Relaxed structures from a DFT study of these cases:
- GaCl3 adsorbed on amorphous Al2O3 with 7.2 OH per nm²
- the reaction GaCl3 → GaCl2* + Cl* on amorphous Al2O3 with 7.2 OH per nm²
- the reaction O-H* + GaCl3 → O-GaCl2* + HCl on amorphous Al2O3 with 7.2 OH per nm²

They can include metastable forms and reference structures, such as a clean host or a free molecule. Learned potentials proposed many of the starting structures, and made any amorphous part.

A slab (Al36Cl3GaH14O61), relaxed in r2SCAN+rVV10 with the first 52 atoms held:
115
Lattice="10.3634 0 0 -0.0736 10.699 0 0 0 30" pbc="T T F"
H 0.559 4.656 6
H 9.607 0.713 6.198
H 5.632 10.403 6.731
O 0.467 5.129 6.828
O 9.748 10.666 6.761
H 9.216 6.821 7.071
O 5.081 10.394 7.52
H 5.85 3.325 7.611
H 1.074 0.032 7.696
O 8.667 6.339 7.703
O 9.895 2.857 7.856
O 7.309 9.059 7.923
O 7.394 1.112 8.008
O 5.21 2.731 8.013
O 2.407 3.369 8.13
Al 9.449 4.684 8.081
Al 1.776 5.05 8.104
O 2.843 6.349 8.106
Al 8.641 10.293 8.097
O 1.708 0.529 8.281
Al 1.059 2.227 8.485
Al 5.694 1.061 8.626
O 7.882 4.029 8.639
O 9.609 8.793 8.656
Al 8.473 2.212 8.85
Al 5.698 9.097 8.78
Al 8.071 7.672 8.858
O 3.776 9.044 9.201
Al 3.864 3.176 9.336
O 0.419 4.942 9.326
O 9.387 0.712 9.424
Al 3.141 7.388 9.432
O 4.031 1.361 9.509
O 6.329 7.542 9.528
Al 2.936 10.63 9.5
O 5.972 10.427 9.972
Al 6.879 4.149 10.114
O 0.801 2.328 10.245
O 5.134 4.168 10.174
Al 10.305 8.272 10.16
O 1.593 7.613 10.329
O 9.011 7.104 10.36
O 7.605 2.534 10.503
O 2.728 4.054 10.619
Al 0.226 0.58 10.739
O 4.096 6.629 10.674
Al 0.954 4.024 10.782
O 1.936 10.629 10.955
O 7.274 5.504 11.122
Al 5.875 6.843 11.183
O 9.971 9.604 11.252
Al 4.009 4.947 11.604
Al 5.875 10.12 11.638
Al 8.893 5.935 11.704
O 10.068 4.56 11.959
Al 8.012 1.807 12.092
Al 1.992 7.284 12.079
O 9.733 1.307 12.217
O 6.365 8.45 12.189
O 4.38 10.556 12.493
O 6.878 0.545 12.577
O 2.467 5.652 12.556
O 5.237 5.967 12.614
O 0.285 7.439 12.678
Al 2.549 10.401 12.684
O 4.479 3.601 12.82
Al 10.105 9.144 12.902
O 2.753 8.533 13.063
O 7.609 3.087 13.21
O 2.289 1.46 13.272
O 8.628 5.942 13.511
O 0.898 10.241 13.526
Al 0.398 1.225 13.738
Al 3.501 2.538 13.817
Al 6.003 3.344 13.807
Al 9.707 4.378 13.829
Al 7.074 8.518 13.863
Al 5.363 0.227 14.036
O 8.823 8.625 13.957
Al 2.256 5.406 14.285
Al 5.138 6.153 14.316
O 0.156 2.889 14.372
O 5.064 1.906 14.497
Al 9.963 7.071 14.475
O 0.56 5.534 14.566
O 2.593 3.735 14.807
O 6.493 7.157 14.789
O 6.627 9.988 14.784
H 1.675 3.349 14.934
O 6.037 4.73 14.925
O 3.497 6.546 14.862
Al 2.87 8.342 14.943
O 3.921 9.966 14.892
O 9.429 0.824 14.98
Al 7.64 5.666 15.095
O 1.001 8.067 15.19
O 8.627 4.191 15.36
Al 9.131 2.512 15.652
Al 8.032 10.617 15.699
O 8.854 6.774 15.944
H 3.926 10.065 15.862
H 0.851 8.418 16.078
O 7.601 1.585 16.283
H 8.576 7.622 16.362
Cl 2.152 1.021 16.555
O 3.109 8.552 16.682
O 8.418 9.368 16.827
H 6.938 1.869 16.914
O 9.981 2.76 17.248
H 3.066 7.817 17.291
H 10.024 3.695 17.481
H 8.918 9.605 17.616
Ga 0.927 1.761 18.194
Cl 10.251 0.158 19.195
Cl 1.882 3.23 19.423

A slab (Al36Cl3GaH14O61), relaxed in r2SCAN+rVV10 with the first 52 atoms held:
115
Lattice="10.3634 0 0 -0.0736 10.699 0 0 0 30" pbc="T T F"
H 0.559 4.656 6
H 9.607 0.713 6.198
H 5.632 10.403 6.731
O 0.467 5.129 6.828
O 9.748 10.666 6.761
H 9.216 6.821 7.071
O 5.081 10.394 7.52
H 5.85 3.325 7.611
H 1.074 0.032 7.696
O 8.667 6.339 7.703
O 9.895 2.857 7.856
O 7.309 9.059 7.923
O 7.394 1.112 8.008
O 5.21 2.731 8.013
O 2.407 3.369 8.13
Al 9.449 4.684 8.081
Al 1.776 5.05 8.104
O 2.843 6.349 8.106
Al 8.641 10.293 8.097
O 1.708 0.529 8.281
Al 1.059 2.227 8.485
Al 5.694 1.061 8.626
O 7.882 4.029 8.639
O 9.609 8.793 8.656
Al 8.473 2.212 8.85
Al 5.698 9.097 8.78
Al 8.071 7.672 8.858
O 3.776 9.044 9.201
Al 3.864 3.176 9.336
O 0.419 4.942 9.326
O 9.387 0.712 9.424
Al 3.141 7.388 9.432
O 4.031 1.361 9.509
O 6.329 7.542 9.528
Al 2.936 10.63 9.5
O 5.972 10.427 9.972
Al 6.879 4.149 10.114
O 0.801 2.328 10.245
O 5.134 4.168 10.174
Al 10.305 8.272 10.16
O 1.593 7.613 10.329
O 9.011 7.104 10.36
O 7.605 2.534 10.503
O 2.728 4.054 10.619
Al 0.226 0.58 10.739
O 4.096 6.629 10.674
Al 0.954 4.024 10.782
O 1.936 10.629 10.955
O 7.274 5.504 11.122
Al 5.875 6.843 11.183
O 9.971 9.604 11.252
Al 4.009 4.947 11.604
Al 5.887 10.112 11.638
Al 8.888 5.932 11.704
O 10.066 4.559 11.96
Al 8.008 1.818 12.092
Al 1.994 7.272 12.081
O 9.737 1.322 12.217
O 6.381 8.445 12.192
O 4.386 10.526 12.494
O 6.879 0.548 12.575
O 2.481 5.654 12.568
O 5.236 5.973 12.616
O 0.291 7.443 12.686
Al 2.548 10.412 12.691
O 4.504 3.577 12.777
Al 10.096 9.135 12.895
O 2.75 8.538 13.058
O 7.606 3.117 13.175
O 2.305 1.432 13.324
O 8.63 5.944 13.512
O 0.875 10.233 13.544
Al 0.38 1.213 13.731
Al 3.487 2.591 13.84
Al 6.001 3.334 13.79
Al 9.704 4.391 13.826
Al 7.075 8.511 13.876
Al 5.357 0.242 14.016
O 8.828 8.628 13.968
O 0.314 2.931 14.326
Al 2.28 5.35 14.308
Al 5.144 6.137 14.317
O 5.059 1.904 14.488
Al 9.984 7.075 14.491
O 0.571 5.548 14.556
H 1.246 3.249 14.668
O 2.639 3.748 14.812
O 6.492 7.15 14.801
O 6.601 9.99 14.778
O 9.373 0.944 14.946
O 6.052 4.72 14.919
O 3.502 6.575 14.868
Al 2.874 8.337 14.899
O 3.829 9.976 14.918
Al 7.653 5.642 15.092
O 1.04 8.091 15.239
O 8.657 4.151 15.325
Al 8.007 10.668 15.681
H 3.915 10.299 15.837
Al 9.112 2.528 15.894
O 8.859 6.761 15.94
H 0.777 8.648 15.993
O 7.554 1.574 16.361
H 8.564 7.605 16.351
O 3.256 8.295 16.76
O 8.418 9.389 16.772
H 6.945 1.739 17.084
H 3.334 7.393 17.085
O 10.05 2.539 17.317
H 9.003 9.572 17.512
H 0.166 3.306 17.623
Cl 1.054 10.35 17.622
Cl 4.57 0.348 17.819
Ga 2.977 9.514 18.187
Cl 3.133 8.397 19.987

A slab (Al36Cl3GaH14O61), relaxed in r2SCAN+rVV10 with the first 52 atoms held:
115
Lattice="10.3634 0 0 -0.0736 10.699 0 0 0 30" pbc="T T F"
H 0.559 4.656 6
H 9.607 0.713 6.198
H 5.632 10.403 6.731
O 0.467 5.129 6.828
O 9.748 10.666 6.761
H 9.216 6.821 7.071
O 5.081 10.394 7.52
H 5.85 3.325 7.611
H 1.074 0.032 7.696
O 8.667 6.339 7.703
O 9.895 2.857 7.856
O 7.309 9.059 7.923
O 7.394 1.112 8.008
O 5.21 2.731 8.013
O 2.407 3.369 8.13
Al 9.449 4.684 8.081
Al 1.776 5.05 8.104
O 2.843 6.349 8.106
Al 8.641 10.293 8.097
O 1.708 0.529 8.281
Al 1.059 2.227 8.485
Al 5.694 1.061 8.626
O 7.882 4.029 8.639
O 9.609 8.793 8.656
Al 8.473 2.212 8.85
Al 5.698 9.097 8.78
Al 8.071 7.672 8.858
O 3.776 9.044 9.201
Al 3.864 3.176 9.336
O 0.419 4.942 9.326
O 9.387 0.712 9.424
Al 3.141 7.388 9.432
O 4.031 1.361 9.509
O 6.329 7.542 9.528
Al 2.936 10.63 9.5
O 5.972 10.427 9.972
Al 6.879 4.149 10.114
O 0.801 2.328 10.245
O 5.134 4.168 10.174
Al 10.305 8.272 10.16
O 1.593 7.613 10.329
O 9.011 7.104 10.36
O 7.605 2.534 10.503
O 2.728 4.054 10.619
Al 0.226 0.58 10.739
O 4.096 6.629 10.674
Al 0.954 4.024 10.782
O 1.936 10.629 10.955
O 7.274 5.504 11.122
Al 5.875 6.843 11.183
O 9.971 9.604 11.252
Al 4.009 4.947 11.604
Al 5.875 10.12 11.635
Al 8.895 5.929 11.703
O 10.081 4.567 11.964
Al 8.014 1.807 12.091
Al 2 7.286 12.084
O 9.734 1.307 12.212
O 6.357 8.45 12.187
O 4.382 10.575 12.484
O 6.884 0.535 12.582
O 2.486 5.655 12.587
O 5.237 5.962 12.619
O 0.297 7.454 12.686
Al 2.551 10.422 12.683
O 4.491 3.569 12.766
Al 10.113 9.161 12.907
O 2.756 8.555 13.051
O 7.599 3.088 13.195
O 2.291 1.489 13.287
O 8.642 5.95 13.509
O 0.907 10.262 13.528
Al 0.397 1.249 13.736
Al 3.523 2.547 13.81
Al 6 3.373 13.77
Al 9.742 4.387 13.848
Al 7.076 8.522 13.856
Al 5.369 0.244 14.019
O 8.823 8.641 13.954
Al 2.273 5.448 14.327
Al 5.135 6.171 14.321
O 0.126 2.884 14.381
O 5.093 1.923 14.499
Al 9.967 7.077 14.467
O 0.577 5.546 14.572
O 6.501 7.163 14.787
O 6.606 9.984 14.787
O 2.894 3.861 14.865
O 6.034 4.74 14.914
O 3.509 6.625 14.872
Al 2.859 8.39 14.93
O 3.886 10.03 14.88
O 9.426 0.804 14.968
Al 7.646 5.666 15.086
O 0.999 8.081 15.179
O 8.62 4.196 15.352
Al 9.129 2.515 15.615
Al 8.014 10.633 15.678
H 2.577 3.614 15.75
O 8.855 6.785 15.934
H 3.882 10.126 15.851
H 0.897 8.338 16.105
O 7.571 1.601 16.272
H 8.559 7.624 16.347
H 6.691 1.937 16.456
O 3.03 8.642 16.683
Cl 2.412 1.367 16.776
O 8.369 9.414 16.856
O 9.872 2.532 17.3
H 3.105 7.898 17.279
H 8.906 9.604 17.626
Cl 1.93 4.714 17.751
H 9.218 2.404 17.995
Ga 1.228 2.679 18.054
Cl 0.958 2.056 20.077

A slab (Al36Cl3GaH14O61), relaxed in r2SCAN+rVV10 with the first 52 atoms held:
115
Lattice="10.3634 0 0 -0.0736 10.699 0 0 0 30" pbc="T T F"
H 0.559 4.656 6
H 9.607 0.713 6.198
H 5.632 10.403 6.731
O 0.467 5.129 6.828
O 9.748 10.666 6.761
H 9.216 6.821 7.071
O 5.081 10.394 7.52
H 5.85 3.325 7.611
H 1.074 0.032 7.696
O 8.667 6.339 7.703
O 9.895 2.857 7.856
O 7.309 9.059 7.923
O 7.394 1.112 8.008
O 5.21 2.731 8.013
O 2.407 3.369 8.13
Al 9.449 4.684 8.081
Al 1.776 5.05 8.104
O 2.843 6.349 8.106
Al 8.641 10.293 8.097
O 1.708 0.529 8.281
Al 1.059 2.227 8.485
Al 5.694 1.061 8.626
O 7.882 4.029 8.639
O 9.609 8.793 8.656
Al 8.473 2.212 8.85
Al 5.698 9.097 8.78
Al 8.071 7.672 8.858
O 3.776 9.044 9.201
Al 3.864 3.176 9.336
O 0.419 4.942 9.326
O 9.387 0.712 9.424
Al 3.141 7.388 9.432
O 4.031 1.361 9.509
O 6.329 7.542 9.528
Al 2.936 10.63 9.5
O 5.972 10.427 9.972
Al 6.879 4.149 10.114
O 0.801 2.328 10.245
O 5.134 4.168 10.174
Al 10.305 8.272 10.16
O 1.593 7.613 10.329
O 9.011 7.104 10.36
O 7.605 2.534 10.503
O 2.728 4.054 10.619
Al 0.226 0.58 10.739
O 4.096 6.629 10.674
Al 0.954 4.024 10.782
O 1.936 10.629 10.955
O 7.274 5.504 11.122
Al 5.875 6.843 11.183
O 9.971 9.604 11.252
Al 4.009 4.947 11.604
Al 5.889 10.139 11.647
Al 8.889 5.939 11.726
O 10.046 4.544 11.942
Al 8.034 1.824 12.098
Al 1.993 7.261 12.073
O 9.74 1.305 12.191
O 6.362 8.455 12.181
O 4.384 10.549 12.509
O 6.874 0.595 12.569
O 2.465 5.632 12.566
O 5.226 5.973 12.609
O 0.265 7.41 12.652
Al 2.554 10.379 12.683
O 4.523 3.581 12.793
Al 10.097 9.127 12.898
O 2.756 8.513 13.053
O 2.286 1.448 13.31
O 7.732 3.082 13.323
O 0.908 10.217 13.504
O 8.599 5.876 13.555
Al 0.392 1.2 13.689
Al 3.525 2.539 13.781
Al 6.047 3.325 13.82
Al 9.627 4.342 13.808
Al 7.057 8.48 13.859
O 8.803 8.62 13.93
Al 5.331 0.213 14.07
O 0.074 2.851 14.336
Al 2.236 5.389 14.302
Al 5.141 6.127 14.314
Al 9.953 7.007 14.419
O 5.068 1.903 14.494
O 0.532 5.459 14.534
O 2.605 3.706 14.809
O 6.456 7.163 14.819
O 6.605 9.965 14.762
O 9.445 0.713 14.907
O 6.041 4.707 14.892
O 3.493 6.526 14.865
Al 2.855 8.316 14.931
O 3.854 10.004 14.909
H 1.702 3.335 14.98
O 1.009 8.001 15.141
Al 7.549 5.706 15.396
Al 9.16 2.379 15.605
O 8.633 4.174 15.652
Al 8.044 10.546 15.663
O 8.934 6.83 15.883
H 3.856 10.045 15.885
H 0.871 8.177 16.083
O 7.623 1.508 16.259
H 8.713 7.65 16.376
O 3.048 8.578 16.673
O 8.487 9.355 16.834
H 7.258 1.788 17.112
O 10.105 2.698 17.094
H 3.088 7.855 17.298
Cl 6.986 5.683 17.638
Ga 8.977 4.292 17.654
H 8.167 9.349 17.736
H 10.148 2.077 17.827
Cl 0.159 5.582 18.4
Cl 7.929 2.918 19.068

A slab (Al36Cl3GaH14O61), relaxed in r2SCAN+rVV10 with the first 52 atoms held:
115
Lattice="10.3634 0 0 -0.0736 10.699 0 0 0 30" pbc="T T F"
H 0.559 4.656 6
H 9.607 0.713 6.198
H 5.632 10.403 6.731
O 0.467 5.129 6.828
O 9.748 10.666 6.761
H 9.216 6.821 7.071
O 5.081 10.394 7.52
H 5.85 3.325 7.611
H 1.074 0.032 7.696
O 8.667 6.339 7.703
O 9.895 2.857 7.856
O 7.309 9.059 7.923
O 7.394 1.112 8.008
O 5.21 2.731 8.013
O 2.407 3.369 8.13
Al 9.449 4.684 8.081
Al 1.776 5.05 8.104
O 2.843 6.349 8.106
Al 8.641 10.293 8.097
O 1.708 0.529 8.281
Al 1.059 2.227 8.485
Al 5.694 1.061 8.626
O 7.882 4.029 8.639
O 9.609 8.793 8.656
Al 8.473 2.212 8.85
Al 5.698 9.097 8.78
Al 8.071 7.672 8.858
O 3.776 9.044 9.201
Al 3.864 3.176 9.336
O 0.419 4.942 9.326
O 9.387 0.712 9.424
Al 3.141 7.388 9.432
O 4.031 1.361 9.509
O 6.329 7.542 9.528
Al 2.936 10.63 9.5
O 5.972 10.427 9.972
Al 6.879 4.149 10.114
O 0.801 2.328 10.245
O 5.134 4.168 10.174
Al 10.305 8.272 10.16
O 1.593 7.613 10.329
O 9.011 7.104 10.36
O 7.605 2.534 10.503
O 2.728 4.054 10.619
Al 0.226 0.58 10.739
O 4.096 6.629 10.674
Al 0.954 4.024 10.782
O 1.936 10.629 10.955
O 7.274 5.504 11.122
Al 5.875 6.843 11.183
O 9.971 9.604 11.252
Al 4.009 4.947 11.604
Al 5.889 10.109 11.636
Al 8.888 5.931 11.705
O 10.066 4.559 11.958
Al 8.008 1.819 12.091
Al 1.993 7.269 12.082
O 9.736 1.32 12.219
O 6.383 8.446 12.194
O 4.387 10.525 12.491
O 6.877 0.55 12.574
O 2.485 5.655 12.573
O 5.235 5.974 12.618
O 0.289 7.444 12.684
Al 2.551 10.41 12.688
O 4.51 3.574 12.771
Al 10.097 9.136 12.896
O 2.749 8.538 13.056
O 7.608 3.119 13.171
O 2.312 1.43 13.325
O 8.628 5.942 13.513
O 0.879 10.233 13.542
Al 0.388 1.214 13.728
Al 3.491 2.593 13.837
Al 6.005 3.338 13.787
Al 9.707 4.39 13.827
Al 7.077 8.512 13.88
Al 5.366 0.247 14.007
O 8.829 8.631 13.97
O 0.321 2.932 14.318
Al 2.281 5.352 14.316
Al 5.145 6.14 14.32
O 5.065 1.905 14.487
O 0.571 5.55 14.548
Al 9.982 7.072 14.487
H 1.245 3.251 14.675
O 2.648 3.75 14.808
O 6.493 7.152 14.805
O 6.607 9.998 14.777
O 6.053 4.721 14.919
O 3.504 6.583 14.876
Al 2.873 8.34 14.896
O 3.839 9.968 14.915
O 9.397 0.939 14.962
Al 7.657 5.636 15.097
O 1.038 8.092 15.235
O 8.66 4.144 15.326
Al 8.012 10.675 15.681
H 3.928 10.292 15.832
Al 9.15 2.536 15.905
O 8.86 6.762 15.937
H 0.77 8.614 16.01
H 8.558 7.602 16.348
O 7.581 1.581 16.375
O 3.225 8.317 16.774
O 8.395 9.387 16.773
H 6.937 1.767 17.061
H 3.286 7.413 17.102
O 10.14 2.724 17.275
H 8.921 9.551 17.558
H 0.255 2.016 17.704
Cl 0.999 10.309 17.73
Cl 4.505 0.419 17.787
Ga 2.989 9.532 18.208
Cl 3.227 8.444 20.012

A slab (Al36Cl3GaH14O61), relaxed in r2SCAN+rVV10 with the first 52 atoms held:
115
Lattice="10.3634 0 0 -0.0736 10.699 0 0 0 30" pbc="T T F"
H 0.559 4.656 6
H 9.607 0.713 6.198
H 5.632 10.403 6.731
O 0.467 5.129 6.828
O 9.748 10.666 6.761
H 9.216 6.821 7.071
O 5.081 10.394 7.52
H 5.85 3.325 7.611
H 1.074 0.032 7.696
O 8.667 6.339 7.703
O 9.895 2.857 7.856
O 7.309 9.059 7.923
O 7.394 1.112 8.008
O 5.21 2.731 8.013
O 2.407 3.369 8.13
Al 9.449 4.684 8.081
Al 1.776 5.05 8.104
O 2.843 6.349 8.106
Al 8.641 10.293 8.097
O 1.708 0.529 8.281
Al 1.059 2.227 8.485
Al 5.694 1.061 8.626
O 7.882 4.029 8.639
O 9.609 8.793 8.656
Al 8.473 2.212 8.85
Al 5.698 9.097 8.78
Al 8.071 7.672 8.858
O 3.776 9.044 9.201
Al 3.864 3.176 9.336
O 0.419 4.942 9.326
O 9.387 0.712 9.424
Al 3.141 7.388 9.432
O 4.031 1.361 9.509
O 6.329 7.542 9.528
Al 2.936 10.63 9.5
O 5.972 10.427 9.972
Al 6.879 4.149 10.114
O 0.801 2.328 10.245
O 5.134 4.168 10.174
Al 10.305 8.272 10.16
O 1.593 7.613 10.329
O 9.011 7.104 10.36
O 7.605 2.534 10.503
O 2.728 4.054 10.619
Al 0.226 0.58 10.739
O 4.096 6.629 10.674
Al 0.954 4.024 10.782
O 1.936 10.629 10.955
O 7.274 5.504 11.122
Al 5.875 6.843 11.183
O 9.971 9.604 11.252
Al 4.009 4.947 11.604
Al 5.894 10.119 11.645
Al 8.882 5.946 11.723
O 10.047 4.558 11.958
Al 8.008 1.829 12.095
Al 1.996 7.275 12.082
O 9.736 1.341 12.206
O 6.356 8.426 12.213
O 4.392 10.536 12.491
O 6.901 0.547 12.58
O 2.486 5.656 12.571
O 5.276 5.916 12.623
O 4.487 3.536 12.714
O 0.278 7.439 12.666
Al 2.552 10.403 12.683
Al 10.095 9.141 12.896
O 2.743 8.552 13.042
O 7.581 3.149 13.174
O 2.281 1.443 13.296
O 0.88 10.237 13.527
O 8.626 5.956 13.555
Al 0.394 1.216 13.704
Al 5.953 3.305 13.727
Al 3.469 2.583 13.804
Al 9.657 4.4 13.821
Al 7.076 8.465 13.885
Al 5.337 0.216 14.045
O 8.815 8.646 13.958
O 0.289 2.939 14.325
Al 2.283 5.367 14.325
Al 5.121 6.161 14.302
Al 10.007 7.058 14.44
O 5.054 1.9 14.452
O 0.564 5.512 14.542
H 1.19 3.259 14.678
O 2.696 3.763 14.807
O 3.509 6.62 14.813
O 6.531 7.059 14.826
O 6.605 9.95 14.781
O 9.401 0.93 14.902
Al 2.857 8.367 14.922
O 3.853 10.032 14.894
O 5.732 4.599 15.051
O 1.021 8.068 15.155
O 8.614 4.141 15.342
Al 7.738 5.714 15.38
Al 8.055 10.633 15.623
Al 9.14 2.499 15.88
H 3.847 10.096 15.869
O 9.008 6.857 15.968
H 0.907 8.278 16.092
O 7.622 1.521 16.347
H 8.749 7.722 16.377
O 3.042 8.616 16.673
O 8.528 9.397 16.754
Ga 5.093 4.313 16.863
H 6.896 1.731 16.952
O 10.162 2.477 17.244
H 3.203 7.867 17.249
H 0.315 3.223 17.544
Cl 4.986 2.309 17.643
Cl 3.383 5.364 17.633
Cl 6.906 5.415 17.613
H 8.9 9.66 17.598

A slab (Al36H14O61), relaxed in r2SCAN+rVV10 with the first 52 atoms held:
111
Lattice="10.3634 0 0 -0.0736 10.699 0 0 0 30" pbc="T T F"
H 0.559 4.656 6
H 9.607 0.713 6.198
H 5.632 10.403 6.731
O 0.467 5.129 6.828
O 9.748 10.666 6.761
H 9.216 6.821 7.071
O 5.081 10.394 7.52
H 5.85 3.325 7.611
H 1.074 0.032 7.696
O 8.667 6.339 7.703
O 9.895 2.857 7.856
O 7.309 9.059 7.923
O 7.394 1.112 8.008
O 5.21 2.731 8.013
O 2.407 3.369 8.13
Al 9.449 4.684 8.081
Al 1.776 5.05 8.104
O 2.843 6.349 8.106
Al 8.641 10.293 8.097
O 1.708 0.529 8.281
Al 1.059 2.227 8.485
Al 5.694 1.061 8.626
O 7.882 4.029 8.639
O 9.609 8.793 8.656
Al 8.473 2.212 8.85
Al 5.698 9.097 8.78
Al 8.071 7.672 8.858
O 3.776 9.044 9.201
Al 3.864 3.176 9.336
O 0.419 4.942 9.326
O 9.387 0.712 9.424
Al 3.141 7.388 9.432
O 4.031 1.361 9.509
O 6.329 7.542 9.528
Al 2.936 10.63 9.5
O 5.972 10.427 9.972
Al 6.879 4.149 10.114
O 0.801 2.328 10.245
O 5.134 4.168 10.174
Al 10.305 8.272 10.16
O 1.593 7.613 10.329
O 9.011 7.104 10.36
O 7.605 2.534 10.503
O 2.728 4.054 10.619
Al 0.226 0.58 10.739
O 4.096 6.629 10.674
Al 0.954 4.024 10.782
O 1.936 10.629 10.955
O 7.274 5.504 11.122
Al 5.875 6.843 11.183
O 9.971 9.604 11.252
Al 4.009 4.947 11.604
Al 5.877 10.121 11.641
Al 8.894 5.928 11.705
O 10.069 4.555 11.958
Al 8.005 1.817 12.093
Al 1.992 7.278 12.08
O 9.726 1.315 12.201
O 6.367 8.452 12.193
O 4.379 10.545 12.499
O 6.869 0.555 12.584
O 2.478 5.652 12.566
O 5.235 5.974 12.619
O 0.283 7.435 12.672
Al 2.545 10.401 12.686
O 4.49 3.604 12.811
Al 10.099 9.139 12.902
O 2.749 8.531 13.067
O 7.603 3.12 13.177
O 2.297 1.444 13.296
O 8.628 5.93 13.514
O 0.889 10.241 13.525
Al 0.371 1.226 13.716
Al 3.503 2.55 13.797
Al 6.012 3.341 13.812
Al 9.705 4.349 13.834
Al 7.071 8.514 13.871
Al 5.357 0.233 14.038
O 8.82 8.613 13.955
Al 2.26 5.396 14.297
Al 5.145 6.152 14.322
O 0.22 2.889 14.362
O 5.054 1.912 14.498
Al 9.957 7.052 14.458
O 0.561 5.527 14.555
H 1.617 3.338 14.837
O 2.578 3.715 14.805
O 6.5 7.15 14.803
O 6.615 9.986 14.791
O 9.413 0.841 14.936
O 6.038 4.725 14.934
O 3.501 6.551 14.883
Al 2.854 8.346 14.934
O 3.88 10.002 14.906
Al 7.656 5.632 15.101
O 0.995 8.053 15.177
O 8.651 4.159 15.357
Al 8.023 10.663 15.683
Al 9.242 2.51 15.777
O 8.86 6.762 15.945
H 3.898 10.071 15.877
H 0.859 8.342 16.089
O 7.596 1.604 16.284
H 8.564 7.606 16.346
O 3.039 8.596 16.69
O 8.41 9.422 16.836
H 7.037 1.854 17.02
O 10.139 2.429 17.249
H 3.101 7.846 17.28
H 8.957 9.657 17.587
H 0.08 3.23 17.67

A slab (Al36Cl2GaH13O61), relaxed in r2SCAN+rVV10 with the first 52 atoms held:
113
Lattice="10.3634 0 0 -0.0736 10.699 0 0 0 30" pbc="T T F"
H 0.559 4.656 6
H 9.607 0.713 6.199
H 5.632 10.403 6.731
O 0.467 5.129 6.829
O 9.748 10.666 6.761
H 9.216 6.821 7.071
O 5.081 10.394 7.52
H 5.85 3.325 7.611
H 1.074 0.032 7.696
O 8.667 6.339 7.703
O 9.895 2.857 7.856
O 7.309 9.059 7.923
O 7.394 1.112 8.008
O 5.21 2.731 8.013
O 2.407 3.369 8.13
Al 9.449 4.684 8.081
Al 1.776 5.05 8.104
O 2.843 6.349 8.106
Al 8.641 10.293 8.097
O 1.708 0.529 8.281
Al 1.059 2.227 8.485
Al 5.694 1.061 8.626
O 7.882 4.029 8.639
O 9.609 8.793 8.656
Al 8.473 2.212 8.85
Al 5.698 9.097 8.78
Al 8.071 7.672 8.858
O 3.776 9.044 9.201
Al 3.864 3.176 9.336
O 0.419 4.942 9.326
O 9.387 0.712 9.424
Al 3.141 7.388 9.432
O 4.031 1.361 9.509
O 6.329 7.542 9.528
Al 2.936 10.63 9.5
O 5.972 10.427 9.972
Al 6.879 4.149 10.114
O 0.801 2.328 10.245
O 5.134 4.168 10.174
Al 10.305 8.272 10.16
O 1.593 7.613 10.329
O 9.011 7.104 10.36
O 7.605 2.534 10.503
O 2.728 4.054 10.619
Al 0.226 0.58 10.739
O 4.096 6.629 10.674
Al 0.954 4.024 10.781
O 1.936 10.629 10.955
O 7.274 5.504 11.122
Al 5.875 6.843 11.183
O 9.971 9.604 11.252
Al 4.009 4.947 11.604
Al 5.873 10.114 11.641
Al 8.895 5.934 11.71
O 10.071 4.55 11.966
Al 8.001 1.8 12.088
Al 1.989 7.276 12.079
O 9.731 1.325 12.193
O 6.361 8.447 12.194
O 4.376 10.548 12.499
O 6.878 0.534 12.574
O 2.473 5.648 12.565
O 5.23 5.974 12.618
O 0.277 7.425 12.666
Al 2.546 10.393 12.687
O 4.486 3.602 12.806
Al 10.096 9.131 12.902
O 2.743 8.527 13.069
O 7.599 3.07 13.213
O 2.281 1.451 13.292
O 8.626 5.927 13.515
O 0.89 10.235 13.52
Al 0.373 1.217 13.699
Al 3.501 2.544 13.787
Al 6 3.339 13.819
Al 9.713 4.367 13.836
Al 7.067 8.521 13.876
Al 5.345 0.227 14.049
O 8.816 8.605 13.951
Al 2.263 5.401 14.296
Al 5.138 6.161 14.321
O 0.185 2.87 14.403
O 5.045 1.909 14.488
Al 9.944 7.051 14.466
O 0.565 5.525 14.563
O 2.577 3.714 14.799
O 6.493 7.156 14.802
O 6.607 9.993 14.795
O 9.386 0.804 14.883
H 1.63 3.34 14.851
O 6.028 4.731 14.921
O 3.491 6.558 14.881
Al 2.837 8.35 14.946
O 3.858 10.016 14.9
Al 7.636 5.64 15.117
O 0.973 8.061 15.179
O 8.63 4.159 15.332
Al 9.106 2.467 15.623
Al 8.012 10.645 15.721
O 8.856 6.749 15.944
H 3.87 10.09 15.873
H 0.774 8.449 16.041
O 7.634 1.545 16.428
H 8.585 7.6 16.361
O 3.038 8.632 16.684
O 8.518 9.361 16.781
H 2.984 7.93 17.33
O 9.752 2.564 17.35
H 10.166 3.383 17.637
H 8.516 9.537 17.727
Ga 8.022 2.127 18.137
Cl 7.078 3.959 18.704
Cl 8.18 0.552 19.576
